Relaxed surfaces of MoWS4 (Pmma)

Miller indices refer to the conventional cell with roughly a = 12.4 Å, b = 3.2 Å, c = 5.5 Å. A slab's termination, or an adsorbate's site, needn't be the most stable one. Unless it was free, the lattice is the bulk crystal's, which may come from another functional.

A (100) slab (2 Mo, 8 S and 2 W atoms), relaxed in r2SCAN+rVV10:
12
Lattice="3.1705 0 0 0 5.4921 0 0 0 24.0806" pbc="T T F"
S 0 1.827 7.349
S 1.585 4.58 7.346
W 1.585 0.909 8.907
Mo 0 3.667 8.906
S 0 1.827 10.464
S 1.585 4.58 10.467
S 1.585 0.912 13.613
S 0 3.665 13.616
Mo 0 1.825 15.174
W 1.585 4.583 15.174
S 1.585 0.912 16.734
S 0 3.665 16.732

A (100) slab (4 Mo, 16 S and 4 W atoms), relaxed in r2SCAN+rVV10 with the first 12 atoms held:
24
Lattice="3.1705 0 0 0 5.4921 0 0 0 36.4711" pbc="T T F"
S 1.585 0.912 13.565
S 0 3.661 13.567
Mo 0 1.824 15.138
W 1.585 4.581 15.138
S 1.585 0.912 16.711
S 0 3.661 16.709
S 0 1.831 19.762
S 1.585 4.58 19.76
W 1.585 0.911 21.333
Mo 0 3.668 21.333
S 0 1.831 22.904
S 1.585 4.58 22.906
S 0 1.827 7.349
S 1.585 4.58 7.346
W 1.585 0.909 8.907
Mo 0 3.667 8.906
S 0 1.827 10.464
S 1.585 4.58 10.467
S 1.585 0.912 26.004
S 0 3.665 26.007
Mo 0 1.825 27.565
W 1.585 4.583 27.565
S 1.585 0.912 29.125
S 0 3.665 29.122
